Relaxed crystal structures

Sr3Hg2H4 (I4/mmm), relaxed in r2SCAN:
{"group": "I4/mmm", "cell": {"a": 4.072, "c": 22.208}, "sites": [["Sr", "2a", 0, 0, 0], ["Sr", "4e", 0, 0, 0.3714], ["Hg", "4e", 0, 0, 0.2148], ["H", "8g", 0, 0.5, 0.066]]}

Sr2TiMoO6 (Fm-3m), relaxed in r2SCAN:
{"group": "Fm-3m", "cell": {"a": 7.892}, "sites": [["Sr", "8c", 0.25, 0.25, 0.25], ["Ti", "4a", 0, 0, 0], ["Mo", "4b", 0.5, 0.5, 0.5], ["O", "24e", 0.2484, 0, 0]]}

Sr4Ta3VO12 (Im-3m), relaxed in r2SCAN:
{"group": "Im-3m", "cell": {"a": 8.018}, "sites": [["Sr", "8c", 0.25, 0.25, 0.25], ["V", "2a", 0, 0, 0], ["Ta", "6b", 0, 0.5, 0.5], ["O", "12e", 0.255, 0, 0], ["O", "12d", 0.25, 0, 0.5]]}

Sr4Ta3VO12 (P4/mnc), relaxed in r2SCAN:
{"group": "P4/mnc", "cell": {"a": 7.982, "c": 8.06}, "sites": [["Sr", "8g", 0.2496, 0.7496, 0.25], ["V", "2a", 0, 0, 0], ["Ta", "2b", 0, 0, 0.5], ["Ta", "4c", 0, 0.5, 0], ["O", "4e", 0, 0, 0.2556], ["O", "4d", 0, 0.5, 0.25], ["O", "8h", 0.2562, 0.0327, 0], ["O", "8h", 0.7497, 0.5327, 0]]}

Sr7LaTa6V2O24 (R32), relaxed in r2SCAN:
{"group": "R32", "cell": {"a": 11.364, "c": 13.804}, "sites": [["La", "3a", 0, 0, 0], ["Sr", "3b", 0, 0, 0.5], ["Sr", "9d", 0.4998, 0, 0], ["Sr", "9e", 0.4999, 0, 0.5], ["V", "6c", 0, 0, 0.2487], ["Ta", "18f", 0.3321, 0.1658, 0.4164], ["O", "18f", 0.171, 0.1062, 0.3338], ["O", "18f", 0.8326, 0.8955, 0.1614], ["O", "9e", 0.2301, 0, 0.5], ["O", "9e", 0.7296, 0, 0.5], ["O", "9d", 0.7736, 0, 0], ["O", "9d", 0.2699, 0, 0]]}

Sr7CaTa6V2O24 (R32), relaxed in r2SCAN:
{"group": "R32", "cell": {"a": 11.326, "c": 13.785}, "sites": [["Ca", "3a", 0, 0, 0], ["Sr", "3b", 0, 0, 0.5], ["Sr", "9d", 0.4997, 0, 0], ["Sr", "9e", 0.4993, 0, 0.5], ["V", "6c", 0, 0, 0.2501], ["Ta", "18f", 0.335, 0.1673, 0.4167], ["O", "18f", 0.1721, 0.1078, 0.3353], ["O", "18f", 0.8304, 0.8938, 0.1647], ["O", "9e", 0.2298, 0, 0.5], ["O", "9e", 0.7277, 0, 0.5], ["O", "9d", 0.7778, 0, 0], ["O", "9d", 0.2715, 0, 0]]}

Sr7LaTa4Nb2V2O24 (C2), relaxed in r2SCAN:
{"group": "C2", "cell": {"a": 11.368, "b": 11.447, "c": 7.935, "beta": 89.81}, "sites": [["La", "2a", 0, -0.0042, 0], ["Sr", "2a", 0, 0.4971, 0], ["Sr", "2b", 0, 0.0028, 0.5], ["Sr", "2b", 0, 0.5019, 0.5], ["Sr", "4c", 0.2496, 0.2512, -0.0007], ["Sr", "4c", 0.2482, 0.2473, 0.4987], ["V", "4c", 0.2492, 0.0002, 0.2495], ["Nb", "4c", 0.25, 0, 0.749], ["Ta", "4c", 0.4998, 0.7505, 0.2505], ["Ta", "4c", 0.4993, 0.2482, 0.2503], ["O", "4c", 0.375, 0.8687, 0.2208], ["O", "4c", 0.3795, 0.1263, 0.279], ["O", "4c", 0.2485, 0.9731, 0.5042], ["O", "4c", 0.1233, 0.1297, 0.2763], ["O", "4c", 0.1158, 0.8774, 0.2126], ["O", "4c", 0.2462, 0.0268, 0.9954], ["O", "2b", 0, 0.278, 0.5], ["O", "4c", 0.6256, 0.132, 0.2798], ["O", "2b", 0, 0.7797, 0.5], ["O", "4c", 0.3799, 0.8737, 0.7806], ["O", "2a", 0, 0.2176, 0], ["O", "4c", 0.8767, 0.8705, 0.2144], ["O", "2a", 0, 0.7205, 0], ["O", "4c", 0.1189, 0.125, 0.7215]]}

Sr4Ta3VO12 (C2/m), relaxed in r2SCAN:
{"group": "C2/m", "cell": {"a": 9.788, "b": 5.662, "c": 9.828, "beta": 109.06}, "sites": [["Sr", "4i", 0.1264, 0, 0.3833], ["Sr", "4i", 0.3799, 0, 0.1372], ["Ta", "2a", 0, 0, 0], ["Ta", "4i", 0.2481, 0, 0.7454], ["V", "2d", 0, 0.5, 0.5], ["O", "4i", 0.1507, 0, 0.9017], ["O", "4i", 0.3528, 0, 0.6084], ["O", "8j", 0.1121, 0.2495, 0.1356], ["O", "8j", 0.116, 0.2457, 0.6412]]}

Sr4Ta3VO12 (I41/a), relaxed in r2SCAN:
{"group": "I4_1/a", "origin": 1, "cell": {"a": 7.967, "c": 16.188}, "sites": [["V", "4a", 0, 0, 0], ["Ta", "4b", 0, 0, 0.5], ["Ta", "8e", 0, 0, 0.2509], ["Sr", "16f", 0.235, 0.2506, 0.1251], ["O", "8e", 0, 0, 0.1283], ["O", "8e", 0, 0, 0.3759], ["O", "16f", 0.2559, 0.0326, 0.0015], ["O", "16f", 0.2481, 0.0357, 0.4992]]}

Sr4Ta3VO12 (R-3), relaxed in r2SCAN:
{"group": "R-3", "cell": {"a": 5.672, "c": 27.728}, "sites": [["V", "3a", 0, 0, 0], ["Ta", "3b", 0, 0, 0.5], ["Ta", "6c", 0, 0, 0.2515], ["Sr", "6c", 0, 0, 0.1204], ["Sr", "6c", 0, 0, 0.3715], ["O", "18f", 0.8714, 0.2101, 0.0433], ["O", "18f", 0.8699, 0.2037, 0.541]]}

Sr7LaTa6V2O24 (R3), relaxed in r2SCAN:
{"group": "R3", "cell": {"a": 5.681, "c": 55.348}, "sites": [["V", "3a", 0, 0, 0.0001], ["V", "3a", 0, 0, 0.5], ["Ta", "3a", 0, 0, 0.2501], ["Ta", "3a", 0, 0, 0.7498], ["Ta", "3a", 0, 0, 0.1255], ["Ta", "3a", 0, 0, 0.3749], ["Ta", "3a", 0, 0, 0.6252], ["Ta", "3a", 0, 0, 0.8745], ["Sr", "3a", 0, 0, 0.0614], ["Sr", "3a", 0, 0, 0.4406], ["Sr", "3a", 0, 0, 0.5597], ["Sr", "3a", 0, 0, 0.9393], ["Sr", "3a", 0, 0, 0.1857], ["Sr", "3a", 0, 0, 0.3134], ["La", "3a", 0, 0, 0.6848], ["Sr", "3a", 0, 0, 0.8144], ["O", "9b", 0.1083, 0.7685, 0.0213], ["O", "9b", 0.8764, 0.2196, 0.9793], ["O", "9b", 0.1272, 0.7882, 0.5216], ["O", "9b", 0.8734, 0.2124, 0.4783], ["O", "9b", 0.1278, 0.7944, 0.2709], ["O", "9b", 0.8705, 0.2058, 0.2297], ["O", "9b", 0.1274, 0.7915, 0.7701], ["O", "9b", 0.8784, 0.2107, 0.7288]]}
